Relaxed crystal structures

CdZn7Se8 (F-43m), relaxed in HSE06:
{"group": "F-43m", "cell": {"a": 11.515}, "sites": [["Cd", "4a", 0, 0, 0], ["Zn", "4b", 0.5, 0.5, 0.5], ["Zn", "24g", 0.0006, 0.25, 0.25], ["Se", "16e", 0.3749, 0.3749, 0.3749], ["Se", "16e", 0.8695, 0.8695, 0.8695]]}

SrZnO2 (Pnma), relaxed in HSE06:
{"group": "Pnma", "cell": {"a": 5.848, "b": 3.334, "c": 11.326}, "sites": [["Sr", "4c", 0.6861, 0.75, 0.3684], ["Zn", "4c", 0.2028, 0.25, 0.3693], ["O", "4c", 0.2631, 0.75, 0.4591], ["O", "4c", 0.9466, 0.25, 0.2592]]}

BaZnO2 (P3121), relaxed in HSE06:
{"group": "P3_121", "cell": {"a": 5.888, "c": 6.726}, "sites": [["Ba", "3b", 0.3457, 0, "5/6"], ["Zn", "3a", 0.418, 0, "1/3"], ["O", "6c", 0.4216, 0.2977, 0.2098]]}

BaZnO2 (Cmcm), relaxed in HSE06:
{"group": "Cmcm", "cell": {"a": 3.474, "b": 11.977, "c": 5.965}, "sites": [["Ba", "4c", 0, 0.3736, 0.25], ["Zn", "4c", 0, 0.1077, 0.25], ["O", "4a", 0, 0, 0], ["O", "4c", 0, 0.6923, 0.25]]}

MgZn2O3 (Cmc21), relaxed in HSE06:
{"group": "Cmc2_1", "cell": {"a": 9.76, "b": 5.635, "c": 5.19}, "sites": [["Mg", "4a", 0, 0.332, 0], ["Zn", "8b", 0.3334, 0.3324, -0.002], ["O", "4a", 0, 0.3366, 0.3805], ["O", "8b", 0.3343, 0.3332, 0.3818]]}

MgZn2O3 (P31m), relaxed in HSE06:
{"group": "P31m", "cell": {"a": 5.641, "c": 5.179}, "sites": [["Mg", "2b", "1/3", "2/3", 0.001], ["Zn", "1a", 0, 0, -0.0012], ["Zn", "3c", 0.3333, 0, 0.5041], ["O", "1a", 0, 0, 0.3848], ["O", "2b", "1/3", "2/3", 0.3831], ["O", "3c", 0.3354, 0, 0.8875]]}

MgZn2O3 (P63mc), relaxed in HSE06:
{"group": "P6_3mc", "cell": {"a": 3.26, "c": 15.514}, "sites": [["Mg", "2b", "1/3", "2/3", 0], ["Zn", "2b", "1/3", "2/3", 0.3355], ["Zn", "2b", "1/3", "2/3", 0.6679], ["O", "2b", "1/3", "2/3", 0.1277], ["O", "2b", "1/3", "2/3", 0.4635], ["O", "2b", "1/3", "2/3", 0.7962]]}

MgZn2O3 (Cc), relaxed in HSE06:
{"group": "Cc", "cell": {"a": 9.762, "b": 5.636, "c": 6.134, "beta": 122.23}, "sites": [["Mg", "4a", 0, 0.0842, 0], ["Zn", "4a", 0.3321, 0.082, 0.0007], ["Zn", "4a", 0.6659, 0.0854, 0.0023], ["O", "4a", 0.1247, 0.0823, 0.3801], ["O", "4a", 0.4604, 0.084, 0.3842], ["O", "4a", 0.7953, 0.0821, 0.3871]]}

MgZn2O3 (Cc), relaxed in r2SCAN:
{"group": "Cc", "cell": {"a": 9.733, "b": 5.619, "c": 6.124, "beta": 122.22}, "sites": [["Mg", "4a", 0, 0.0845, 0], ["Zn", "4a", 0.332, 0.0818, 0.0005], ["Zn", "4a", 0.6658, 0.0856, 0.0029], ["O", "4a", 0.1247, 0.0826, 0.3799], ["O", "4a", 0.46, 0.0833, 0.3834], ["O", "4a", 0.7948, 0.0821, 0.3871]]}

Zn3WN4 (Pmn21), relaxed in HSE06:
{"group": "Pmn2_1", "cell": {"a": 6.539, "b": 5.658, "c": 5.314}, "sites": [["W", "2a", 0, 0.17, 0], ["Zn", "2a", 0, 0.8337, 0.499], ["Zn", "4b", 0.2515, 0.3323, 0.5], ["N", "2a", 0, 0.1714, 0.3483], ["N", "2a", 0, 0.8591, 0.885], ["N", "4b", 0.2347, 0.3253, 0.8854]]}

Ni2Cu2Zn3 (I4/mmm), relaxed in r2SCAN:
{"group": "I4/mmm", "cell": {"a": 2.661, "c": 23.358}, "sites": [["Zn", "2a", 0, 0, 0], ["Ni", "4e", 0, 0, 0.4302], ["Zn", "4e", 0, 0, 0.1393], ["Cu", "4e", 0, 0, 0.2857]]}

Mg2Zn5O7 (Cc), relaxed in HSE06:
{"group": "Cc", "cell": {"a": 22.794, "b": 5.631, "c": 6.133, "beta": 122.15}, "sites": [["Mg", "4a", 0, 0.0839, 0], ["Mg", "4a", 0.143, 0.084, -0.0028], ["Zn", "4a", 0.2853, 0.0822, 0], ["Zn", "4a", 0.4284, 0.0829, 0], ["Zn", "4a", 0.571, 0.0865, -0.0039], ["Zn", "4a", 0.7137, 0.0857, -0.0031], ["Zn", "4a", 0.8568, 0.0821, 0.0025], ["O", "4a", 0.0545, 0.0786, 0.3811], ["O", "4a", 0.1963, 0.0817, 0.3766], ["O", "4a", 0.3401, 0.0841, 0.3827], ["O", "4a", 0.4832, 0.084, 0.3834], ["O", "4a", 0.6257, 0.0839, 0.3803], ["O", "4a", 0.7683, 0.0838, 0.3804], ["O", "4a", 0.9123, 0.0818, 0.3863]]}

Mg2Zn5O7 (P21), relaxed in HSE06:
{"group": "P2_1", "cell": {"a": 8.616, "b": 5.19, "c": 8.612, "beta": 120.08}, "sites": [["Mg", "2a", 0.0463, 0, 0.8088], ["Mg", "2a", 0.3327, -0.0002, 0.6657], ["Zn", "2a", 0.192, 0.0003, 0.2376], ["Zn", "2a", 0.4767, 0.0003, 0.0957], ["Zn", "2a", 0.761, 0.0003, 0.9527], ["Zn", "2a", 0.6185, 0, 0.5239], ["Zn", "2a", 0.9059, 0.0023, 0.3818], ["O", "2a", 0.0468, 0.3812, 0.809], ["O", "2a", 0.3325, 0.3808, 0.666], ["O", "2a", 0.1899, 0.3836, 0.2374], ["O", "2a", 0.4778, 0.3837, 0.0968], ["O", "2a", 0.7628, 0.3837, 0.9544], ["O", "2a", 0.6193, 0.3832, 0.523], ["O", "2a", 0.9036, 0.3855, 0.3792]]}

Mg2Zn5O7 (I4/mmm), relaxed in HSE06:
{"group": "I4/mmm", "cell": {"a": 3.01, "c": 29.76}, "sites": [["Zn", "2a", 0, 0, 0], ["Mg", "4e", 0, 0, 0.143], ["Zn", "4e", 0, 0, 0.2855], ["Zn", "4e", 0, 0, 0.4284], ["O", "2b", 0, 0, 0.5], ["O", "4e", 0, 0, 0.0721], ["O", "4e", 0, 0, 0.2138], ["O", "4e", 0, 0, 0.357]]}
